Relaxed structures from a DFT study of these cases:
- a 2-atom Rh cluster on bare RuO2(110)
- a single Rh adatom on bare RuO2(110)
- a 3-atom Rh cluster on bare RuO2(110)
- a 4-atom Rh cluster on bare RuO2(110)
- a 5-atom Rh cluster on bare RuO2(110)
- a 6-atom Rh cluster on bare RuO2(110)

They can include metastable forms and reference structures, such as a clean host or a free molecule. Learned potentials proposed many of the starting structures, and made any amorphous part.

A slab (O72Rh4Ru36, net moment 4 μB), relaxed in RPBE with the first 36 atoms held:
112
Lattice="11.253 0 0 -4.1649 10.4539 0 0 0 27.3" pbc="T T F"
O 0 0 2
O 8.684 1.742 2
O 6.114 3.484 2
O 3.544 5.227 2
O 0.975 6.969 2
O -1.595 8.711 2
O 2.367 0.725 3.229
Ru 4.342 0.871 3.229
Ru 9.968 0.871 3.229
O 6.316 1.017 3.229
O -0.202 2.467 3.229
Ru 1.772 2.613 3.229
Ru 7.399 2.613 3.229
O 3.747 2.759 3.229
O 8.481 4.21 3.229
Ru -0.797 4.356 3.229
Ru 4.829 4.356 3.229
O 1.177 4.502 3.229
O 5.912 5.952 3.229
Ru 2.259 6.098 3.229
Ru 7.886 6.098 3.229
O -1.393 6.244 3.229
O 3.342 7.694 3.229
Ru -0.31 7.84 3.229
Ru 5.316 7.84 3.229
O 7.291 7.986 3.229
O 0.772 9.437 3.229
Ru -2.88 9.582 3.229
Ru 2.747 9.582 3.229
O 4.721 9.728 3.229
O 0 0 4.457
O 8.684 1.742 4.457
O 6.114 3.484 4.457
O 3.544 5.227 4.457
O 0.975 6.969 4.457
O -1.595 8.711 4.457
O -0.8 4.363 5.147
O 7.882 6.101 5.148
O 5.32 7.837 5.148
O 2.75 9.575 5.146
O 4.341 0.873 5.156
O 1.773 2.611 5.156
Ru 5.619 0.002 6.405
O 1.97 0.144 6.436
O 6.713 1.599 6.437
Ru 3.057 1.742 6.415
O -0.599 1.885 6.437
O 4.144 3.34 6.436
Ru 0.495 3.482 6.405
O 8.091 3.623 6.431
O 1.579 5.085 6.444
Ru 9.167 5.232 6.39
O 5.519 5.368 6.435
O -0.995 6.83 6.436
Ru 6.601 6.969 6.405
O 2.944 7.108 6.436
O 7.684 8.57 6.436
Ru 4.035 8.706 6.39
O 0.37 8.853 6.444
O 5.111 10.315 6.431
Ru 11.248 0 6.452
Ru 8.684 1.742 6.481
Ru 6.119 3.484 6.452
Ru 3.55 5.226 6.474
Ru 0.975 6.969 6.468
Ru -1.601 8.712 6.474
O -0.797 4.358 7.645
O 2.746 9.58 7.645
O 4.365 0.843 7.677
O 1.749 2.641 7.677
O 7.881 6.105 7.677
O 5.321 7.833 7.677
O 6.165 3.508 8.403
O 3.558 5.276 8.435
O 0.975 6.969 8.439
O -1.608 8.662 8.435
O 7.037 10.43 8.403
O 8.683 1.742 8.457
O 2.328 0.696 9.349
O 3.786 2.788 9.349
Ru -0.797 4.358 9.536
Ru 2.746 9.58 9.536
Ru 7.883 6.106 9.584
Ru 5.319 7.832 9.584
Ru 4.266 0.9 9.719
O 6.289 0.974 9.738
O -0.176 2.51 9.738
Ru 1.848 2.584 9.719
O 8.485 4.236 9.749
Ru 4.873 4.34 9.702
O 1.15 4.469 9.734
O -1.406 6.226 9.743
O 3.355 7.712 9.743
O 0.799 9.469 9.735
Ru -2.923 9.598 9.702
O 4.717 9.702 9.749
Ru 9.99 0.874 9.77
Ru 7.377 2.611 9.77
O 5.926 5.954 9.784
Ru 2.245 6.092 9.756
Ru -0.296 7.846 9.756
O 7.276 7.984 9.784
O 8.683 1.742 10.851
O 0.974 6.968 10.886
O 3.447 5.1 10.972
O -1.498 8.838 10.972
O 0.122 0.172 11.053
O 5.991 3.311 11.053
Rh 3.184 0.053 11.979
Rh 1.337 1.583 12.011
Rh 4.775 1.901 12.012
Rh 2.929 3.431 11.98

A slab (O72Rh4Ru36, net moment 8.3 μB), relaxed in r2SCAN+rVV10 with the first 36 atoms held:
112
Lattice="11.253 0 0 -4.1649 10.4539 0 0 0 27.3" pbc="T T F"
O 0 0 2
O 8.684 1.742 2
O 6.114 3.484 2
O 3.544 5.227 2
O 0.975 6.969 2
O -1.595 8.711 2
O 2.367 0.725 3.229
Ru 4.342 0.871 3.229
Ru 9.968 0.871 3.229
O 6.316 1.017 3.229
O -0.202 2.467 3.229
Ru 1.772 2.613 3.229
Ru 7.399 2.613 3.229
O 3.747 2.759 3.229
O 8.481 4.21 3.229
Ru -0.797 4.356 3.229
Ru 4.829 4.356 3.229
O 1.177 4.502 3.229
O 5.912 5.952 3.229
Ru 2.259 6.098 3.229
Ru 7.886 6.098 3.229
O -1.393 6.244 3.229
O 3.342 7.694 3.229
Ru -0.31 7.84 3.229
Ru 5.316 7.84 3.229
O 7.291 7.986 3.229
O 0.772 9.437 3.229
Ru -2.88 9.582 3.229
Ru 2.747 9.582 3.229
O 4.721 9.728 3.229
O 0 0 4.457
O 8.684 1.742 4.457
O 6.114 3.484 4.457
O 3.544 5.227 4.457
O 0.975 6.969 4.457
O -1.595 8.711 4.457
O 4.338 0.873 5.103
O 1.776 2.611 5.103
O -0.791 4.349 5.098
O 7.883 6.09 5.103
O 5.309 7.834 5.103
O 2.737 9.585 5.098
Ru 5.623 0.003 6.328
Ru 3.055 1.74 6.337
Ru 0.492 3.483 6.328
Ru 9.166 5.222 6.324
Ru 6.596 6.962 6.334
Ru 4.028 8.706 6.325
O 1.973 0.144 6.385
O 6.713 1.59 6.381
Ru 8.686 1.736 6.423
O -0.595 1.892 6.373
O 4.137 3.334 6.384
Ru 6.114 3.478 6.42
O 8.09 3.624 6.389
O 1.563 5.083 6.383
Ru 3.539 5.224 6.42
O 5.516 5.367 6.38
O -1.005 6.819 6.366
Ru 0.967 6.969 6.426
O 2.942 7.114 6.391
O 7.679 8.561 6.375
Ru -1.595 8.706 6.407
O 0.382 8.858 6.374
O 5.112 10.302 6.365
Ru 7.083 10.453 6.406
O 4.341 0.875 7.586
O 1.776 2.614 7.585
O -0.791 4.356 7.568
O 7.917 6.088 7.555
O 5.295 7.865 7.557
O 2.743 9.588 7.57
O -0.013 0.037 8.323
O 6.106 3.42 8.342
O 3.489 5.195 8.341
O -1.556 8.715 8.324
O 8.7 1.697 8.363
O 0.926 6.968 8.366
O 5.893 5.926 9.227
Ru 4.346 0.871 9.442
Ru 1.773 2.616 9.442
Ru -0.793 4.335 9.421
O 7.295 7.993 9.364
Ru 2.724 9.578 9.423
Ru 7.862 6.058 9.489
Ru 5.289 7.805 9.491
O 2.385 0.749 9.614
Ru 7.433 2.579 9.633
O 8.507 4.181 9.579
Ru 4.826 4.351 9.555
Ru 2.217 6.116 9.632
O 3.307 7.709 9.583
Ru -2.851 9.625 9.555
Ru 9.977 0.819 9.71
O 6.304 1.004 9.665
O -0.174 2.46 9.663
O 3.743 2.752 9.694
O 1.17 4.484 9.657
O -1.428 6.193 9.67
Ru -0.368 7.829 9.709
O 0.752 9.459 9.672
O 4.686 9.678 9.675
O 8.725 1.7 10.798
O 6.224 3.661 10.838
O 3.672 5.393 10.84
O 0.916 6.984 10.79
O -1.758 8.614 10.829
O 7.061 10.29 10.823
Rh 7.156 7.762 11.397
Rh 6.916 5.26 11.768
Rh 4.901 6.632 11.773
Rh 6.492 6.809 13.614

A slab (O72Rh4Ru36, net moment 5.3 μB), relaxed in RPBE with the first 36 atoms held:
112
Lattice="11.253 0 0 -4.1649 10.4539 0 0 0 27.3" pbc="T T F"
O 0 0 2
O 8.684 1.742 2
O 6.114 3.484 2
O 3.544 5.227 2
O 0.975 6.969 2
O -1.595 8.711 2
O 2.367 0.725 3.229
Ru 4.342 0.871 3.229
Ru 9.968 0.871 3.229
O 6.316 1.017 3.229
O -0.202 2.467 3.229
Ru 1.772 2.613 3.229
Ru 7.399 2.613 3.229
O 3.747 2.759 3.229
O 8.481 4.21 3.229
Ru -0.797 4.356 3.229
Ru 4.829 4.356 3.229
O 1.177 4.502 3.229
O 5.912 5.952 3.229
Ru 2.259 6.098 3.229
Ru 7.886 6.098 3.229
O -1.393 6.244 3.229
O 3.342 7.694 3.229
Ru -0.31 7.84 3.229
Ru 5.316 7.84 3.229
O 7.291 7.986 3.229
O 0.772 9.437 3.229
Ru -2.88 9.582 3.229
Ru 2.747 9.582 3.229
O 4.721 9.728 3.229
O 0 0 4.457
O 8.684 1.742 4.457
O 6.114 3.484 4.457
O 3.544 5.227 4.457
O 0.975 6.969 4.457
O -1.595 8.711 4.457
O 4.343 0.875 5.147
O 1.777 2.613 5.148
O -0.79 4.341 5.144
O 7.88 6.09 5.147
O 2.743 9.588 5.147
O 5.306 7.837 5.152
Ru 5.629 0.004 6.39
O 1.975 0.137 6.438
O 6.717 1.598 6.436
Ru 3.058 1.742 6.402
O -0.595 1.879 6.448
O 4.139 3.346 6.447
Ru 0.495 3.482 6.39
O 1.568 5.091 6.448
Ru 9.167 5.221 6.386
O -0.999 6.819 6.414
Ru 6.595 6.965 6.399
O 7.685 8.562 6.424
Ru -1.589 8.703 6.437
Ru 4.031 8.71 6.402
O 0.382 8.854 6.43
O 5.125 10.308 6.439
Ru 8.688 1.736 6.479
Ru 6.114 3.48 6.473
O 8.085 3.62 6.45
Ru 3.537 5.229 6.484
O 5.51 5.366 6.454
Ru 0.967 6.972 6.493
O 2.939 7.111 6.462
Ru -4.158 10.449 6.471
O -0.79 4.362 7.644
O 7.911 6.085 7.649
O 4.345 0.882 7.67
O 1.784 2.612 7.674
O 5.298 7.865 7.664
O 2.744 9.588 7.664
O 0 0.009 8.434
O 8.684 1.688 8.448
O 6.1 3.425 8.428
O -1.576 8.699 8.383
O 3.481 5.215 8.454
O 0.921 6.976 8.463
O 5.886 5.922 9.419
Ru -0.791 4.333 9.54
Ru 4.343 0.875 9.564
Ru 1.778 2.605 9.579
Ru 7.849 6.041 9.625
Ru 5.292 7.799 9.644
O 7.304 7.977 9.561
Ru 2.708 9.582 9.568
O 2.398 0.736 9.716
O -0.179 2.468 9.729
O 8.506 4.189 9.666
Ru 4.825 4.352 9.709
O 3.315 7.725 9.711
Ru -2.795 9.585 9.723
Ru 9.975 0.814 9.782
O 6.294 1 9.792
Ru 7.413 2.592 9.764
O 3.739 2.756 9.799
O 1.167 4.473 9.777
Ru 2.2 6.136 9.768
O -1.443 6.178 9.772
Ru -0.461 7.864 9.845
O 0.73 9.469 9.798
O 4.675 9.671 9.794
O 8.713 1.732 10.876
O 0.888 6.997 10.862
O 7.114 10.372 10.894
O 6.217 3.641 11.037
O 3.685 5.408 11.004
O -1.812 8.569 11.155
Rh 7.275 7.671 11.626
Rh 6.958 5.188 12.016
Rh 4.931 6.611 12.039
Rh 6.561 6.809 13.887

A slab (O72Rh5Ru36, net moment 2.5 μB), relaxed in PBEsol with the first 36 atoms held:
113
Lattice="11.253 0 0 -4.1649 10.4539 0 0 0 27.3" pbc="T T F"
O 0 0 2
O 8.684 1.742 2
O 6.114 3.484 2
O 3.544 5.227 2
O 0.975 6.969 2
O -1.595 8.711 2
O 2.367 0.725 3.229
Ru 4.342 0.871 3.229
Ru 9.968 0.871 3.229
O 6.316 1.017 3.229
O -0.202 2.467 3.229
Ru 1.772 2.613 3.229
Ru 7.399 2.613 3.229
O 3.747 2.759 3.229
O 8.481 4.21 3.229
Ru -0.797 4.356 3.229
Ru 4.829 4.356 3.229
O 1.177 4.502 3.229
O 5.912 5.952 3.229
Ru 2.259 6.098 3.229
Ru 7.886 6.098 3.229
O -1.393 6.244 3.229
O 3.342 7.694 3.229
Ru -0.31 7.84 3.229
Ru 5.316 7.84 3.229
O 7.291 7.986 3.229
O 0.772 9.437 3.229
Ru -2.88 9.582 3.229
Ru 2.747 9.582 3.229
O 4.721 9.728 3.229
O 0 0 4.457
O 8.684 1.742 4.457
O 6.114 3.484 4.457
O 3.544 5.227 4.457
O 0.975 6.969 4.457
O -1.595 8.711 4.457
O 4.36 0.871 5.111
O 1.778 2.616 5.114
O -0.799 4.366 5.108
O 7.877 6.114 5.106
O 5.315 7.848 5.11
O 2.755 9.581 5.112
Ru 5.628 -0.001 6.326
Ru 3.076 1.744 6.317
Ru 0.481 3.485 6.312
Ru -2.08 5.239 6.311
Ru 6.596 6.981 6.316
Ru 4.035 8.713 6.326
Ru 0.007 0.005 6.391
O 1.975 0.143 6.362
O 6.713 1.605 6.372
Ru 8.683 1.747 6.397
O -0.601 1.885 6.357
O 4.152 3.349 6.37
Ru 6.124 3.486 6.393
O 8.094 3.63 6.357
O 1.579 5.086 6.379
Ru 3.547 5.231 6.384
O 5.521 5.367 6.363
O -0.987 6.838 6.38
Ru 0.979 6.972 6.405
O 2.944 7.111 6.362
O 7.695 8.58 6.373
Ru -1.589 8.717 6.403
O 0.377 8.85 6.369
O 5.122 10.321 6.383
O 1.767 2.591 7.512
O -0.812 4.398 7.54
O 7.884 6.113 7.522
O 2.746 9.572 7.545
O 4.341 0.822 7.551
O 5.314 7.844 7.561
O 8.668 1.755 8.327
O 6.162 3.492 8.315
O 3.582 5.308 8.302
O 0.989 7.012 8.342
O -1.575 8.711 8.344
O -4.141 10.431 8.309
O -0.204 2.475 9.232
O 3.749 2.788 9.192
Ru 7.861 6.139 9.385
Ru 5.33 7.866 9.435
Ru 2.768 9.587 9.415
O 2.424 0.745 9.531
Ru 4.368 0.905 9.523
Ru 9.997 0.88 9.537
Ru 1.788 2.619 9.452
Ru -0.859 4.338 9.479
Ru 4.839 4.364 9.516
O 1.164 4.5 9.485
O 6.363 0.981 9.557
Ru 7.407 2.61 9.596
O 8.43 4.271 9.573
O 5.921 5.979 9.61
Ru 2.309 6.133 9.569
O -1.448 6.23 9.578
O 3.376 7.727 9.634
Ru -0.314 7.836 9.629
O 7.281 8.012 9.593
Ru -2.847 9.613 9.603
O 4.726 9.738 9.586
O 0.807 9.485 9.668
O -1.577 8.74 10.687
O 0.149 0.225 10.829
O 8.862 1.936 10.782
O 5.917 3.296 10.796
O 3.483 5.026 10.776
O 0.903 6.826 10.817
Rh 0.612 4.932 11.455
Rh 4.686 2.04 11.639
Rh 0.809 1.88 11.675
Rh -1.189 3.219 11.739
Rh 2.66 3.422 11.666

A slab (O72Rh5Ru36, net moment 3.5 μB), relaxed in PBEsol with the first 36 atoms held:
113
Lattice="11.253 0 0 -4.1649 10.4539 0 0 0 27.3" pbc="T T F"
O 0 0 2
O 8.684 1.742 2
O 6.114 3.484 2
O 3.544 5.227 2
O 0.975 6.969 2
O -1.595 8.711 2
O 2.367 0.725 3.229
Ru 4.342 0.871 3.229
Ru 9.968 0.871 3.229
O 6.316 1.017 3.229
O -0.202 2.467 3.229
Ru 1.772 2.613 3.229
Ru 7.399 2.613 3.229
O 3.747 2.759 3.229
O 8.481 4.21 3.229
Ru -0.797 4.356 3.229
Ru 4.829 4.356 3.229
O 1.177 4.502 3.229
O 5.912 5.952 3.229
Ru 2.259 6.098 3.229
Ru 7.886 6.098 3.229
O -1.393 6.244 3.229
O 3.342 7.694 3.229
Ru -0.31 7.84 3.229
Ru 5.316 7.84 3.229
O 7.291 7.986 3.229
O 0.772 9.437 3.229
Ru -2.88 9.582 3.229
Ru 2.747 9.582 3.229
O 4.721 9.728 3.229
O 0 0 4.457
O 8.684 1.742 4.457
O 6.114 3.484 4.457
O 3.544 5.227 4.457
O 0.975 6.969 4.457
O -1.595 8.711 4.457
O 4.343 0.865 5.097
O 1.758 2.618 5.1
O -0.814 4.371 5.103
O 7.882 6.099 5.109
O 5.324 7.825 5.106
O 2.756 9.556 5.1
O 6.724 1.598 6.348
Ru 3.047 1.743 6.286
Ru 0.484 3.495 6.3
Ru 9.162 5.235 6.318
Ru 6.6 6.959 6.322
Ru 4.032 8.693 6.309
Ru 1.474 10.445 6.287
O 1.965 0.141 6.369
Ru 8.687 1.738 6.39
O -0.595 1.883 6.362
O 4.143 3.342 6.354
Ru 6.11 3.474 6.389
O 8.081 3.618 6.371
O 1.571 5.093 6.375
Ru 3.539 5.218 6.417
O 5.508 5.356 6.387
O -1 6.839 6.397
Ru 0.969 6.969 6.43
O 2.938 7.097 6.397
O 7.683 8.568 6.368
Ru -1.609 8.716 6.418
O 0.363 8.854 6.4
O 5.112 10.31 6.356
Ru 7.082 10.452 6.391
O 4.396 0.915 7.468
O 1.779 2.683 7.518
O -0.803 4.367 7.517
O 5.32 7.832 7.539
O 2.766 9.565 7.517
O 7.884 6.1 7.559
O 8.694 1.741 8.313
O 6.111 3.463 8.306
O 7.01 10.432 8.302
O 3.529 5.196 8.361
O 0.956 6.921 8.381
O -1.654 8.671 8.378
O 2.354 0.699 9.037
Ru 4.269 0.823 9.371
Ru -0.833 4.351 9.384
Ru 7.873 6.117 9.436
Ru 5.331 7.788 9.406
Ru 2.802 9.534 9.433
O 6.356 0.955 9.503
O -0.261 2.478 9.492
Ru 1.682 2.559 9.456
O 8.468 4.247 9.543
O 0.784 9.42 9.467
Ru 9.932 0.818 9.595
Ru 7.434 2.634 9.556
O 3.69 2.711 9.566
Ru 4.865 4.328 9.589
O 1.102 4.447 9.627
O 5.925 5.926 9.603
O -1.424 6.213 9.599
O 3.39 7.632 9.564
Ru -0.363 7.793 9.616
O 4.704 9.641 9.588
Ru -2.934 9.652 9.615
Ru 2.254 6.034 9.655
O 7.28 7.984 9.651
O 8.665 1.711 10.643
O 6.073 3.276 10.844
O 3.439 4.944 10.794
O 1.053 7.061 10.822
O -1.547 8.942 10.823
O 6.918 10.379 10.944
Rh 1.228 1.161 11.43
Rh 5.522 1.362 11.418
Rh 1.274 9.111 11.374
Rh 3.26 2.843 11.489
Rh 3.423 0.151 11.634

A slab (O72Rh5Ru36, net moment 3.7 μB), relaxed in PBEsol with the first 36 atoms held:
113
Lattice="11.253 0 0 -4.1649 10.4539 0 0 0 27.3" pbc="T T F"
O 0 0 2
O 8.684 1.742 2
O 6.114 3.484 2
O 3.544 5.227 2
O 0.975 6.969 2
O -1.595 8.711 2
O 2.367 0.725 3.229
Ru 4.342 0.871 3.229
Ru 9.968 0.871 3.229
O 6.316 1.017 3.229
O -0.202 2.467 3.229
Ru 1.772 2.613 3.229
Ru 7.399 2.613 3.229
O 3.747 2.759 3.229
O 8.481 4.21 3.229
Ru -0.797 4.356 3.229
Ru 4.829 4.356 3.229
O 1.177 4.502 3.229
O 5.912 5.952 3.229
Ru 2.259 6.098 3.229
Ru 7.886 6.098 3.229
O -1.393 6.244 3.229
O 3.342 7.694 3.229
Ru -0.31 7.84 3.229
Ru 5.316 7.84 3.229
O 7.291 7.986 3.229
O 0.772 9.437 3.229
Ru -2.88 9.582 3.229
Ru 2.747 9.582 3.229
O 4.721 9.728 3.229
O 0 0 4.457
O 8.684 1.742 4.457
O 6.114 3.484 4.457
O 3.544 5.227 4.457
O 0.975 6.969 4.457
O -1.595 8.711 4.457
O 4.361 0.873 5.107
O 1.796 2.621 5.104
O -0.796 4.358 5.11
O 7.882 6.107 5.108
O 5.303 7.851 5.106
O 2.748 9.592 5.11
Ru 5.636 0.006 6.324
O 1.973 0.15 6.347
Ru 3.074 1.751 6.311
Ru 0.497 3.48 6.304
Ru -2.084 5.239 6.31
Ru 6.597 6.97 6.311
Ru 4.024 8.72 6.319
Ru 0.01 0 6.396
O 6.723 1.613 6.392
Ru 8.692 1.747 6.391
O -0.592 1.879 6.356
O 4.154 3.356 6.389
Ru 6.123 3.492 6.42
O 8.09 3.628 6.37
O 1.571 5.098 6.39
Ru 3.546 5.231 6.41
O 5.515 5.367 6.375
O -0.996 6.836 6.372
Ru 0.97 6.979 6.402
O 2.942 7.109 6.376
O 7.69 8.572 6.361
Ru -1.595 8.723 6.377
O 0.376 8.86 6.355
O 5.128 10.319 6.378
O 4.352 0.875 7.542
O 1.798 2.599 7.524
O -0.794 4.324 7.509
O 7.835 6.094 7.547
O 5.308 7.848 7.519
O 2.743 9.586 7.562
O 0.035 0.007 8.325
O 8.704 1.741 8.315
O 3.579 5.254 8.347
O 1.021 7.053 8.333
O -1.592 8.787 8.281
O 6.13 3.504 8.369
O -1.395 6.295 9.2
Ru 4.382 0.887 9.412
Ru 1.817 2.582 9.433
Ru -0.788 4.429 9.431
Ru 5.312 7.888 9.383
Ru 2.744 9.613 9.443
O -0.138 2.475 9.473
O 8.501 4.265 9.527
O 1.206 4.501 9.51
Ru 7.891 6.196 9.495
Ru -0.35 7.9 9.547
O 7.259 8.026 9.509
O 2.43 0.754 9.607
Ru 10.005 0.87 9.578
O 6.339 1.016 9.626
Ru 7.441 2.582 9.579
O 3.794 2.736 9.575
Ru 4.845 4.392 9.639
O 5.9 6.045 9.629
Ru 2.302 6.186 9.561
O 3.367 7.759 9.581
O 0.778 9.479 9.635
Ru -2.839 9.592 9.6
O 4.707 9.746 9.556
O 0.03 0.007 10.656
O 8.928 1.915 10.838
O 6.242 3.642 10.799
O 3.418 5.102 10.807
O 0.844 6.893 10.757
O -1.746 8.516 10.878
Rh 1.648 4.178 11.428
Rh 7.958 4.536 11.419
Rh -0.984 3.277 11.595
Rh -0.4 5.636 11.635
Rh -2.419 6.879 11.783

A slab (O72Rh5Ru36, net moment 3.6 μB), relaxed in PBEsol with the first 36 atoms held:
113
Lattice="11.253 0 0 -4.1649 10.4539 0 0 0 27.3" pbc="T T F"
O 0 0 2
O 8.684 1.742 2
O 6.114 3.484 2
O 3.544 5.227 2
O 0.975 6.969 2
O -1.595 8.711 2
O 2.367 0.725 3.229
Ru 4.342 0.871 3.229
Ru 9.968 0.871 3.229
O 6.316 1.017 3.229
O -0.202 2.467 3.229
Ru 1.772 2.613 3.229
Ru 7.399 2.613 3.229
O 3.747 2.759 3.229
O 8.481 4.21 3.229
Ru -0.797 4.356 3.229
Ru 4.829 4.356 3.229
O 1.177 4.502 3.229
O 5.912 5.952 3.229
Ru 2.259 6.098 3.229
Ru 7.886 6.098 3.229
O -1.393 6.244 3.229
O 3.342 7.694 3.229
Ru -0.31 7.84 3.229
Ru 5.316 7.84 3.229
O 7.291 7.986 3.229
O 0.772 9.437 3.229
Ru -2.88 9.582 3.229
Ru 2.747 9.582 3.229
O 4.721 9.728 3.229
O 0 0 4.457
O 8.684 1.742 4.457
O 6.114 3.484 4.457
O 3.544 5.227 4.457
O 0.975 6.969 4.457
O -1.595 8.711 4.457
O 4.338 0.874 5.11
O 1.776 2.611 5.11
O -0.789 4.35 5.108
O 7.887 6.098 5.115
O 5.316 7.841 5.115
O 2.738 9.588 5.108
Ru 5.62 0.005 6.316
Ru 3.057 1.742 6.327
Ru 0.495 3.48 6.316
Ru -2.08 5.226 6.32
Ru 6.601 6.969 6.325
Ru 4.03 8.713 6.32
Ru -0.001 -0.001 6.392
O 1.969 0.138 6.372
O 6.716 1.605 6.37
Ru 8.684 1.742 6.401
O -0.602 1.88 6.37
O 4.145 3.347 6.372
Ru 6.115 3.485 6.392
O 8.082 3.623 6.37
O 1.575 5.09 6.37
Ru 3.544 5.228 6.391
O 5.516 5.369 6.369
O -0.995 6.831 6.37
Ru 0.975 6.969 6.401
O 2.945 7.107 6.37
O 7.686 8.569 6.369
Ru -1.595 8.71 6.391
O 0.375 8.848 6.37
O 5.12 10.315 6.37
O -0.791 4.351 7.526
O 7.914 6.079 7.545
O 5.289 7.859 7.545
O 2.741 9.587 7.526
O 4.333 0.877 7.552
O 1.781 2.607 7.552
O -0.01 0.036 8.307
O 8.684 1.742 8.33
O 6.125 3.449 8.307
O 3.507 5.224 8.306
O 0.975 6.969 8.331
O -1.557 8.714 8.306
O 5.906 5.945 9.274
O 7.297 7.994 9.274
Ru 4.323 0.885 9.425
Ru 1.792 2.6 9.426
Ru -0.776 4.341 9.393
Ru 2.726 9.597 9.393
Ru 4.832 4.364 9.522
Ru 7.861 6.114 9.502
Ru 5.342 7.824 9.502
Ru -2.883 9.575 9.522
O 2.362 0.716 9.602
Ru 9.958 0.857 9.591
O 6.281 1.01 9.58
O -0.167 2.474 9.58
Ru 7.41 2.628 9.591
O 3.752 2.768 9.602
O 8.531 4.233 9.558
O 1.184 4.466 9.58
Ru 2.269 6.113 9.592
O -1.396 6.189 9.559
O 3.346 7.749 9.559
Ru -0.32 7.825 9.592
O 0.765 9.472 9.58
O 4.672 9.705 9.558
O 8.684 1.742 10.656
O 0.975 6.969 10.656
O 6.254 3.708 10.806
O 3.703 5.441 10.809
O -1.754 8.497 10.81
O 6.949 10.23 10.805
Rh 6.892 5.287 11.802
Rh 4.927 6.631 11.8
Rh 8.276 7.307 11.801
Rh 6.311 8.651 11.802
Rh 6.601 6.969 13.637

A slab (O72Rh5Ru36, net moment 9.3 μB), relaxed in r2SCAN+rVV10 with the first 36 atoms held:
113
Lattice="11.253 0 0 -4.1649 10.4539 0 0 0 27.3" pbc="T T F"
O 0 0 2
O 8.684 1.742 2
O 6.114 3.484 2
O 3.544 5.227 2
O 0.975 6.969 2
O -1.595 8.711 2
O 2.367 0.725 3.229
Ru 4.342 0.871 3.229
Ru 9.968 0.871 3.229
O 6.316 1.017 3.229
O -0.202 2.467 3.229
Ru 1.772 2.613 3.229
Ru 7.399 2.613 3.229
O 3.747 2.759 3.229
O 8.481 4.21 3.229
Ru -0.797 4.356 3.229
Ru 4.829 4.356 3.229
O 1.177 4.502 3.229
O 5.912 5.952 3.229
Ru 2.259 6.098 3.229
Ru 7.886 6.098 3.229
O -1.393 6.244 3.229
O 3.342 7.694 3.229
Ru -0.31 7.84 3.229
Ru 5.316 7.84 3.229
O 7.291 7.986 3.229
O 0.772 9.437 3.229
Ru -2.88 9.582 3.229
Ru 2.747 9.582 3.229
O 4.721 9.728 3.229
O 0 0 4.457
O 8.684 1.742 4.457
O 6.114 3.484 4.457
O 3.544 5.227 4.457
O 0.975 6.969 4.457
O -1.595 8.711 4.457
O 4.339 0.86 5.097
O 1.756 2.608 5.097
O -0.814 4.358 5.098
O 7.88 6.092 5.103
O 5.319 7.826 5.098
O 2.749 9.558 5.095
Ru 3.045 1.732 6.312
Ru 0.483 3.48 6.32
Ru 9.163 5.224 6.331
Ru 6.596 6.959 6.327
Ru 4.024 8.692 6.32
Ru 1.463 10.443 6.312
O 1.967 0.139 6.383
O 6.709 1.589 6.358
Ru 8.679 1.732 6.402
O -0.597 1.882 6.381
O 4.134 3.328 6.359
Ru 6.102 3.475 6.41
O 8.082 3.624 6.386
O 1.561 5.075 6.37
Ru 3.534 5.212 6.421
O 5.509 5.365 6.389
O -1.008 6.82 6.399
Ru 0.967 6.958 6.444
O 2.941 7.103 6.401
O 7.674 8.555 6.373
Ru -1.609 8.708 6.432
O 0.369 8.853 6.415
O 5.102 10.296 6.361
Ru 7.078 10.443 6.422
O 4.391 0.907 7.517
O 1.783 2.674 7.553
O -0.804 4.36 7.561
O 7.879 6.094 7.584
O 5.321 7.833 7.571
O 2.763 9.572 7.55
O 8.666 1.728 8.328
O 6.089 3.48 8.338
O 7.006 10.416 8.34
O 3.522 5.181 8.36
O 0.956 6.901 8.396
O -1.652 8.654 8.386
O 2.36 0.683 9.074
Ru 4.278 0.803 9.435
Ru -0.837 4.328 9.417
Ru 7.859 6.105 9.443
Ru 5.329 7.793 9.422
O -0.276 2.455 9.537
Ru 1.679 2.546 9.481
O 0.784 9.376 9.544
Ru 2.795 9.514 9.458
Ru 9.905 0.825 9.623
O 6.34 0.942 9.554
Ru 7.419 2.628 9.595
O 3.677 2.695 9.647
O 8.456 4.234 9.595
Ru 4.823 4.344 9.638
O 3.388 7.613 9.63
Ru -0.375 7.769 9.633
O 4.703 9.652 9.633
O 1.106 4.44 9.68
O 5.908 5.932 9.683
Ru 2.264 6.013 9.693
O -1.443 6.199 9.668
O 7.287 7.973 9.698
Ru -2.916 9.631 9.65
O 8.626 1.707 10.745
O 6.063 3.316 10.846
O 3.444 4.932 10.931
O 1.036 7.034 10.857
O -1.531 8.897 10.889
O 6.91 10.358 10.933
Rh 1.336 9.087 11.443
Rh 1.231 1.131 11.454
Rh 5.595 1.29 11.486
Rh 3.253 2.826 11.554
Rh 3.437 0.13 11.688
